Relaxed structures: Pm-3m SrMg(100) on R-3m PtCoO2(01-12)

6 cells of SrMg(100) on 6 of PtCoO2(01-12), with [010] along [2-1-10]; the film is strained by +1.1% and −1.8% in the plane and +0.2% along its normal. The learned potential PET-MAD placed the film on the substrate, for up to three pairs of terminations. DFT then relaxed up to 6 Å on each side of the interface, with the rest of the substrate held and the rest of the film rigid, and the same atoms of each slab alone.

The interface (30 Co, 18 Mg, 60 O, 30 Pt and 18 Sr atoms), relaxed in r2SCAN+rVV10:
156
Lattice="8.4461 0 0 0 12.3164 0 0 0 35.84" pbc="T T F"
O 1.41 2.413 7.048
O 4.225 2.413 7.048
O 7.04 2.413 7.048
O 1.41 8.571 7.048
O 4.225 8.571 7.048
O 7.04 8.571 7.048
Pt 1.409 0.534 7.603
Pt 4.224 0.534 7.603
Pt 7.04 0.534 7.603
Co 0.003 3.49 7.559
Co 2.818 3.49 7.559
Co 5.633 3.49 7.559
Pt 1.409 6.692 7.603
Pt 4.224 6.692 7.603
Pt 7.04 6.692 7.603
Co 0.003 9.648 7.559
Co 2.818 9.648 7.559
Co 5.633 9.648 7.559
O 1.41 4.723 8.015
O 4.226 4.723 8.015
O 7.041 4.723 8.015
O 1.41 10.881 8.015
O 4.226 10.881 8.015
O 7.041 10.881 8.015
O 0.001 3.092 9.364
O 2.816 3.092 9.364
O 5.631 3.092 9.364
O 0.001 9.25 9.364
O 2.816 9.25 9.364
O 5.631 9.25 9.364
Pt 2.814 1.155 9.907
Pt 5.63 1.155 9.907
Pt 8.445 1.155 9.907
Co 1.408 4.237 9.863
Co 4.223 4.237 9.863
Co 7.039 4.237 9.863
Pt 2.814 7.313 9.907
Pt 5.63 7.313 9.907
Pt 8.445 7.313 9.907
Co 1.408 10.396 9.863
Co 4.223 10.396 9.863
Co 7.039 10.396 9.863
O 0.001 5.376 10.401
O 2.816 5.376 10.401
O 5.631 5.376 10.401
O 0.001 11.535 10.401
O 2.816 11.535 10.401
O 5.631 11.535 10.401
O 1.409 3.728 11.691
O 4.224 3.728 11.691
O 7.039 3.728 11.691
O 1.409 9.886 11.691
O 4.224 9.886 11.691
O 7.039 9.886 11.691
Pt 1.408 1.792 12.213
Pt 4.223 1.792 12.213
Pt 7.038 1.792 12.213
Co 0 4.871 12.213
Co 2.815 4.871 12.213
Co 5.631 4.871 12.213
Pt 1.408 7.95 12.213
Pt 4.223 7.95 12.213
Pt 7.038 7.95 12.213
Co 0 11.029 12.213
Co 2.815 11.029 12.213
Co 5.631 11.029 12.213
O 1.407 6.021 12.732
O 4.224 6.021 12.732
O 7.038 6.022 12.731
O 1.407 12.18 12.737
O 4.223 12.18 12.737
O 7.038 12.179 12.744
O 0 4.363 14.028
O 2.815 4.36 14.025
O 5.631 4.363 14.028
O 2.815 10.528 14.034
O 5.633 10.523 14.036
O 8.444 10.523 14.036
Pt 2.815 2.413 14.522
Pt 5.639 2.414 14.519
Pt 8.438 2.415 14.519
Pt 2.815 8.579 14.514
Pt 5.632 8.576 14.532
Pt 8.444 8.576 14.532
Co 1.412 5.518 14.56
Co 4.219 5.518 14.56
Co 7.038 5.52 14.554
Co 1.401 11.681 14.571
Co 4.23 11.681 14.571
Co 7.038 11.68 14.585
O 2.815 6.668 15.045
O 2.815 0.511 15.076
O 5.634 0.512 15.074
O 8.443 0.512 15.074
O 0.003 6.664 15.065
O 5.628 6.664 15.065
O 1.436 4.981 16.379
O 4.195 4.981 16.379
O 7.038 4.979 16.359
O 1.393 11.145 16.387
O 4.237 11.145 16.387
O 7.038 11.16 16.426
Pt 1.449 3.034 16.872
Pt 4.182 3.034 16.872
Pt 7.038 3.082 16.886
Pt 1.413 9.195 16.9
Pt 4.218 9.195 16.9
Pt 7.038 9.187 16.923
Co 0.015 6.028 16.968
Co 5.615 6.028 16.968
Co 2.815 6.128 16.992
Co 2.815 12.209 16.976
Co 0.004 12.264 17.048
Co 5.626 12.264 17.048
O 1.451 1.085 17.626
O 4.179 1.085 17.625
O 7.038 1.139 17.645
O 7.038 7.2 17.555
O 1.429 7.251 17.623
O 4.202 7.251 17.623
Mg 0.083 1.937 18.804
Mg 5.547 1.937 18.804
Mg 0 7.498 18.942
Mg 5.63 7.498 18.942
Mg 0.147 10.501 18.904
Mg 5.483 10.501 18.904
Sr 2.814 4.449 19.345
Sr 2.815 8.412 19.58
Sr 2.815 0.514 19.744
Sr 7.038 4.611 20.247
Sr 7.038 0.279 21.235
Sr 7.038 8.729 21.571
Mg 1.096 2.691 22.159
Mg 4.534 2.691 22.159
Mg 1.14 6.353 22.219
Mg 4.49 6.353 22.219
Mg 1.263 10.644 22.353
Mg 4.367 10.644 22.354
Sr 2.815 0.379 24.823
Sr 7.038 0.379 24.823
Sr 2.815 4.484 24.823
Sr 7.038 4.484 24.823
Sr 2.815 8.59 24.823
Sr 7.038 8.59 24.823
Mg 0.699 2.428 26.904
Mg 4.923 2.428 26.904
Mg 0.699 6.533 26.904
Mg 4.923 6.533 26.904
Mg 0.699 10.639 26.904
Mg 4.923 10.639 26.904
Sr 2.809 0.378 28.985
Sr 7.032 0.378 28.985
Sr 2.809 4.483 28.985
Sr 7.032 4.483 28.985
Sr 2.809 8.589 28.985
Sr 7.032 8.589 28.985

The strained slab of Pm-3m SrMg(100) alone (18 Mg and 18 Sr atoms), relaxed in r2SCAN+rVV10:
36
Lattice="8.4461 0 0 0 12.3164 0 0 0 24" pbc="T T F"
Mg 0.177 1.802 6.65
Mg 5.452 1.801 6.644
Mg 0.169 7.444 6.647
Mg 5.446 7.434 6.652
Mg 0.198 10.782 6.912
Mg 5.429 10.778 6.909
Sr 2.811 4.62 8.419
Sr 7.033 4.62 8.664
Sr 2.814 0.476 8.834
Sr 2.81 8.767 8.834
Sr 7.032 0.491 9.271
Sr 7.032 8.754 9.272
Mg 0.858 2.727 10.911
Mg 4.762 2.729 10.913
Mg 0.857 6.514 10.91
Mg 4.762 6.513 10.91
Mg 0.857 10.78 11.101
Mg 4.763 10.779 11.104
Sr 2.809 0.515 13.11
Sr 7.032 0.515 13.11
Sr 2.809 4.621 13.11
Sr 7.032 4.621 13.11
Sr 2.809 8.726 13.11
Sr 7.032 8.726 13.11
Mg 0.694 2.564 15.191
Mg 4.917 2.564 15.191
Mg 0.694 6.669 15.191
Mg 4.917 6.669 15.191
Mg 0.694 10.775 15.191
Mg 4.917 10.775 15.191
Sr 2.803 0.514 17.273
Sr 7.026 0.514 17.273
Sr 2.803 4.619 17.273
Sr 7.026 4.619 17.273
Sr 2.803 8.725 17.273
Sr 7.026 8.725 17.273

The interface (30 Co, 18 Mg, 60 O, 30 Pt and 18 Sr atoms), relaxed in r2SCAN+rVV10:
156
Lattice="8.4461 0 0 0 12.3164 0 0 0 36" pbc="T T F"
O 1.41 2.413 6.571
O 4.225 2.413 6.571
O 7.04 2.413 6.571
O 1.41 8.571 6.571
O 4.225 8.571 6.571
O 7.04 8.571 6.571
Pt 1.409 0.534 7.126
Pt 4.224 0.534 7.126
Pt 7.04 0.534 7.126
Co 0.003 3.49 7.082
Co 2.818 3.49 7.082
Co 5.633 3.49 7.082
Pt 1.409 6.692 7.126
Pt 4.224 6.692 7.126
Pt 7.04 6.692 7.126
Co 0.003 9.648 7.082
Co 2.818 9.648 7.082
Co 5.633 9.648 7.082
O 1.41 4.723 7.538
O 4.226 4.723 7.538
O 7.041 4.723 7.538
O 1.41 10.881 7.538
O 4.226 10.881 7.538
O 7.041 10.881 7.538
O 0.001 3.092 8.887
O 2.816 3.092 8.887
O 5.631 3.092 8.887
O 0.001 9.25 8.887
O 2.816 9.25 8.887
O 5.631 9.25 8.887
Pt 2.814 1.155 9.43
Pt 5.63 1.155 9.43
Pt 8.445 1.155 9.43
Co 1.408 4.237 9.386
Co 4.223 4.237 9.386
Co 7.039 4.237 9.386
Pt 2.814 7.313 9.43
Pt 5.63 7.313 9.43
Pt 8.445 7.313 9.43
Co 1.408 10.396 9.386
Co 4.223 10.396 9.386
Co 7.039 10.396 9.386
O 0.001 5.376 9.924
O 2.816 5.376 9.924
O 5.631 5.376 9.924
O 0.001 11.535 9.924
O 2.816 11.535 9.924
O 5.631 11.535 9.924
O 1.409 3.728 11.214
O 4.224 3.728 11.214
O 7.039 3.728 11.214
O 1.409 9.886 11.214
O 4.224 9.886 11.214
O 7.039 9.886 11.214
Pt 1.408 1.792 11.736
Pt 4.223 1.792 11.736
Pt 7.038 1.792 11.736
Co 0 4.871 11.736
Co 2.815 4.871 11.736
Co 5.631 4.871 11.736
Pt 1.408 7.95 11.736
Pt 4.223 7.95 11.736
Pt 7.038 7.95 11.736
Co 0 11.029 11.736
Co 2.815 11.029 11.736
Co 5.631 11.029 11.736
O 1.407 6.023 12.242
O 4.223 6.023 12.242
O 7.038 6.024 12.249
O 1.409 12.177 12.273
O 4.222 12.177 12.274
O 7.038 12.178 12.269
O 2.814 4.366 13.541
O 5.634 4.37 13.548
O 8.441 4.371 13.549
O 2.816 10.533 13.574
O 5.632 10.534 13.574
O 8.444 10.534 13.574
Pt 2.813 2.412 14.026
Pt 5.639 2.425 14.046
Pt 8.438 2.429 14.05
Co 1.401 5.529 14.063
Co 4.227 5.529 14.062
Co 7.037 5.53 14.075
Pt 2.815 8.595 14.058
Pt 5.643 8.598 14.071
Pt 8.432 8.6 14.076
Co 1.41 11.687 14.123
Co 4.222 11.687 14.126
Co 7.038 11.679 14.117
O -0.001 0.519 14.584
O 2.816 0.514 14.617
O 5.631 0.518 14.593
O 2.813 6.67 14.569
O 5.636 6.682 14.579
O 8.438 6.683 14.58
O 1.398 5.018 15.855
O 4.228 5.015 15.852
O 7.034 5.026 15.89
O 1.392 11.205 16
O 4.238 11.206 16.006
O 7.042 11.208 15.991
Pt 1.432 3.094 16.337
Pt 4.202 3.087 16.324
Pt 7.029 3.122 16.44
Co 5.638 6.127 16.445
Co 8.432 6.126 16.444
Co 2.812 6.151 16.399
Pt 1.406 9.185 16.403
Pt 4.226 9.185 16.395
Co 5.666 0.123 16.503
Co 8.419 0.135 16.483
Co 2.81 0.067 16.58
Pt 7.036 9.217 16.572
O 4.194 7.252 16.942
O 1.431 7.252 16.953
O 1.397 1.189 17.091
O 4.233 1.183 17.104
O 7.045 1.226 17.14
O 7.031 7.244 17.206
Sr 0.713 10.987 18.68
Sr 4.712 11.023 18.691
Sr 0.41 2.489 18.927
Sr 4.986 2.573 18.98
Sr 0.436 7.317 19.029
Sr 5.121 7.333 19.036
Mg 2.709 4.938 20.968
Mg 6.975 4.878 21.133
Mg 2.72 0.625 21.174
Mg 2.729 9.23 21.202
Mg 6.934 0.53 21.29
Mg 6.96 9.418 21.274
Sr 0.627 2.858 23.144
Sr 4.823 2.864 23.145
Sr 4.842 7.003 23.145
Sr 0.609 7.01 23.156
Sr 0.656 11.099 23.324
Sr 4.793 11.095 23.326
Mg 2.725 0.828 25.288
Mg 6.948 0.828 25.288
Mg 2.725 4.934 25.288
Mg 6.948 4.934 25.288
Mg 2.725 9.039 25.288
Mg 6.948 9.039 25.288
Sr 0.61 2.879 27.386
Sr 4.832 2.879 27.386
Sr 0.61 6.984 27.386
Sr 4.832 6.984 27.386
Sr 0.61 11.09 27.386
Sr 4.832 11.09 27.386
Mg 2.721 0.826 29.442
Mg 6.944 0.826 29.442
Mg 2.721 4.931 29.442
Mg 6.944 4.931 29.442
Mg 2.721 9.037 29.442
Mg 6.944 9.037 29.442

The strained slab of Pm-3m SrMg(100) alone (18 Mg and 18 Sr atoms), relaxed in r2SCAN+rVV10:
36
Lattice="8.4461 0 0 0 12.3164 0 0 0 24" pbc="T T F"
Sr 0.612 2.902 6.834
Sr 4.836 2.908 6.807
Sr 0.605 7.002 6.813
Sr 4.826 7.017 6.82
Sr 0.613 11.12 6.823
Sr 4.831 11.112 6.821
Mg 6.927 0.849 8.9
Mg 2.74 0.851 8.897
Mg 2.732 4.963 8.896
Mg 6.935 4.964 8.9
Mg 2.709 9.059 8.899
Mg 6.961 9.06 8.897
Sr 0.61 2.904 10.957
Sr 4.832 2.906 10.967
Sr 0.615 7.007 10.965
Sr 4.837 7.015 10.965
Sr 0.61 11.12 10.964
Sr 4.833 11.106 10.963
Mg 2.723 0.85 13.038
Mg 6.946 0.85 13.038
Mg 2.723 4.956 13.038
Mg 6.946 4.956 13.038
Mg 2.723 9.061 13.038
Mg 6.946 9.061 13.038
Sr 0.608 2.901 15.137
Sr 4.831 2.901 15.137
Sr 0.608 7.006 15.137
Sr 4.831 7.006 15.137
Sr 0.608 11.112 15.137
Sr 4.831 11.112 15.137
Mg 2.72 0.848 17.193
Mg 6.942 0.848 17.193
Mg 2.72 4.953 17.193
Mg 6.942 4.953 17.193
Mg 2.72 9.059 17.193
Mg 6.942 9.059 17.193
